Relaxed structures: I-42d MgGeP2(110) on Pnma LaAsTe(100)

2 cells of MgGeP2(110) on 2 of LaAsTe(100), with [1-10] along [010]; the film is strained by +3.0% and −2.1% in the plane and +0.1% along its normal. The learned potential PET-MAD placed the film on the substrate, for up to three pairs of terminations. DFT then relaxed up to 6 Å on each side of the interface, with the rest of the substrate held and the rest of the film rigid, and the same atoms of each slab alone.

The interface (24 As, 18 Ge, 24 La, 18 Mg, 36 P and 24 Te atoms), relaxed in r2SCAN+rVV10:
144
Lattice="8.3667 0 0 0 10.3601 0 0 0 56" pbc="T T F"
La 1.04 6.822 7.234
La 5.223 6.822 7.234
Te 3.129 8.959 8.032
Te 7.313 8.959 8.032
As 3.128 4.862 8.332
As 7.311 4.862 8.332
Te 1.052 1.614 9.737
Te 5.236 1.614 9.737
As 1.041 5.607 9.759
As 5.224 5.607 9.759
La 1.034 8.918 10.731
La 5.218 8.918 10.731
La 3.142 3.507 11.144
La 7.325 3.507 11.144
Te 3.133 6.813 12.127
Te 7.316 6.813 12.127
As 3.122 0.432 12.232
As 7.305 0.432 12.232
Te 1.046 3.619 13.631
Te 5.229 3.619 13.631
As 1.046 9.961 13.6
As 5.229 9.961 13.6
La 1.046 6.795 14.666
La 5.229 6.795 14.666
La 3.138 1.615 15.087
La 7.321 1.615 15.087
Te 3.138 8.799 16.122
Te 7.321 8.799 16.122
As 3.138 4.78 16.153
As 7.321 4.78 16.153
As 1.046 5.58 17.549
As 5.229 5.58 17.549
Te 1.046 1.561 17.58
Te 5.229 1.561 17.58
La 1.046 8.745 18.615
La 5.229 8.745 18.615
La 3.138 3.565 19.036
La 7.321 3.565 19.036
As 3.138 0.4 20.102
As 7.321 0.4 20.102
Te 3.138 6.741 20.071
Te 7.321 6.741 20.071
Te 1.046 3.619 21.529
Te 5.229 3.619 21.529
As 1.046 9.961 21.498
As 5.229 9.961 21.498
La 1.046 6.795 22.564
La 5.229 6.795 22.564
La 3.138 1.615 22.985
La 7.321 1.615 22.985
Te 3.138 8.799 24.02
Te 7.321 8.799 24.02
As 3.138 4.78 24.051
As 7.321 4.78 24.051
As 1.035 5.541 25.394
Te 5.215 1.665 25.514
Te 0.964 1.643 25.631
As 5.086 5.689 25.571
La 1.118 8.508 26.454
La 5.299 8.796 26.532
La 7.265 3.859 26.932
La 3.125 3.687 27.01
As 7.81 0.468 27.492
As 3.167 0.431 27.947
Te 3.286 6.729 27.852
Te 7.304 6.848 28.005
As 1.155 9.943 29.119
As 4.922 9.926 29.468
Te 1.033 3.79 29.553
Te 5.177 3.852 29.699
La 7.427 1.504 30.299
La 3.225 1.624 30.76
Mg 4.264 8.357 31.605
P 2.288 6.588 31.673
Mg 0.033 5.314 31.827
Ge 3.967 5.131 32.073
P 5.953 6.346 32.213
P 5.647 0.443 32.297
P 1.162 0.648 32.431
Ge 7.556 10.093 33.081
P 3.71 3.396 33.691
Ge 1.649 2.207 34.093
Mg 5.983 2.244 34.138
P 8.18 3.66 34.063
Mg 1.925 7.17 34.132
P 7.961 8.3 34.341
P 4.012 8.532 34.337
Ge 5.907 7.211 34.373
P 1.961 0.922 36.042
Mg 3.795 4.542 36.091
Ge 8.029 4.692 36.179
P 6.002 5.812 36.184
Ge 3.891 9.917 36.176
P 5.849 0.874 36.286
P 1.637 5.924 36.324
Mg 8.117 9.983 36.274
P 7.932 3.393 38.112
P 3.749 8.573 38.112
Mg 1.793 2.133 38.227
Ge 5.979 2.114 38.229
Ge 1.795 7.294 38.229
Mg 5.976 7.313 38.227
P 4.023 3.388 38.351
P 8.207 8.568 38.351
P 6.115 0.799 40.141
P 1.932 5.979 40.141
Ge 3.884 4.702 40.264
Mg 8.067 4.727 40.267
Mg 3.884 9.907 40.267
Ge 8.068 9.882 40.264
P 1.655 0.802 40.383
P 5.838 5.982 40.383
P 3.749 3.393 42.181
P 7.932 8.573 42.181
Ge 1.795 2.114 42.298
Mg 5.976 2.133 42.297
Mg 1.793 7.313 42.297
Ge 5.979 7.294 42.298
P 8.207 3.388 42.42
P 4.023 8.568 42.42
P 1.936 0.825 44.243
P 6.119 6.005 44.243
Mg 3.887 4.709 44.336
Ge 8.079 4.727 44.313
Ge 3.896 9.907 44.313
Mg 8.07 9.889 44.336
P 5.857 0.817 44.464
P 1.673 5.997 44.464
P 7.956 3.409 46.218
P 3.772 8.589 46.218
Ge 6.005 2.131 46.398
Ge 1.822 7.311 46.398
Mg 1.787 2.135 46.472
P 4.019 3.373 46.542
Mg 5.971 7.315 46.472
P 8.203 8.553 46.542
Ge 4.073 5.137 48.003
Ge 8.256 10.317 48.003
Mg 8.022 5.074 48.11
Mg 3.838 10.254 48.11
P 6.207 0.984 48.415
P 2.024 6.164 48.415
P 1.658 1.005 48.781
P 5.842 6.185 48.781

The strained slab of I-42d MgGeP2(110) alone (18 Ge, 18 Mg and 36 P atoms), relaxed in r2SCAN+rVV10:
72
Lattice="8.3667 0 0 0 10.3601 0 0 0 30.24" pbc="T T F"
P 6.191 1.041 6.602
P 2.007 6.221 6.603
P 1.643 1.028 6.973
P 5.827 6.209 6.972
Mg 8.179 5.082 7.262
Mg 3.995 10.261 7.262
Ge 3.773 5.177 7.387
Ge 7.956 10.357 7.387
P 3.847 3.407 8.835
P 8.031 8.587 8.835
Mg 6.093 2.153 8.919
Mg 1.91 7.332 8.919
Ge 1.854 2.164 8.985
Ge 6.037 7.345 8.984
P 8.274 3.448 9.169
P 4.091 8.628 9.169
P 1.998 0.858 10.923
P 6.182 6.038 10.922
Mg 3.97 4.745 11.045
Mg 8.154 9.925 11.046
P 5.916 0.858 11.143
Ge 8.138 4.764 11.073
P 1.733 6.038 11.143
Ge 3.955 9.944 11.073
P 8.012 3.43 12.967
P 3.829 8.611 12.967
Mg 1.873 2.171 13.083
Ge 6.058 2.151 13.085
Ge 1.875 7.331 13.085
Mg 6.056 7.351 13.083
P 4.103 3.426 13.207
P 8.286 8.606 13.207
P 6.195 0.836 14.997
P 2.012 6.016 14.997
Ge 3.964 4.739 15.12
Mg 8.146 4.765 15.123
Mg 3.963 9.945 15.123
Ge 8.147 9.919 15.12
P 1.735 0.84 15.239
P 5.918 6.02 15.239
P 3.829 3.43 17.037
P 8.012 8.611 17.037
Ge 1.875 2.151 17.154
Mg 6.056 2.171 17.152
Ge 6.058 7.331 17.154
Mg 1.873 7.351 17.152
P 8.286 3.426 17.276
P 4.103 8.606 17.276
P 2.015 0.863 19.099
P 6.199 6.043 19.099
Mg 3.967 4.747 19.192
Ge 8.159 4.764 19.169
Ge 3.975 9.945 19.169
Mg 8.15 9.927 19.192
P 5.936 0.854 19.319
P 1.753 6.034 19.319
P 8.035 3.447 21.074
P 3.852 8.627 21.074
Mg 1.867 2.173 21.328
Ge 6.085 2.168 21.254
Ge 1.901 7.348 21.254
Mg 6.05 7.353 21.328
P 4.099 3.411 21.397
P 8.282 8.591 21.397
Ge 4.152 5.175 22.858
Ge 8.336 10.355 22.858
Mg 8.101 5.111 22.966
Mg 3.918 10.291 22.966
P 6.287 1.022 23.27
P 2.104 6.202 23.27
P 1.738 1.043 23.637
P 5.921 6.223 23.637
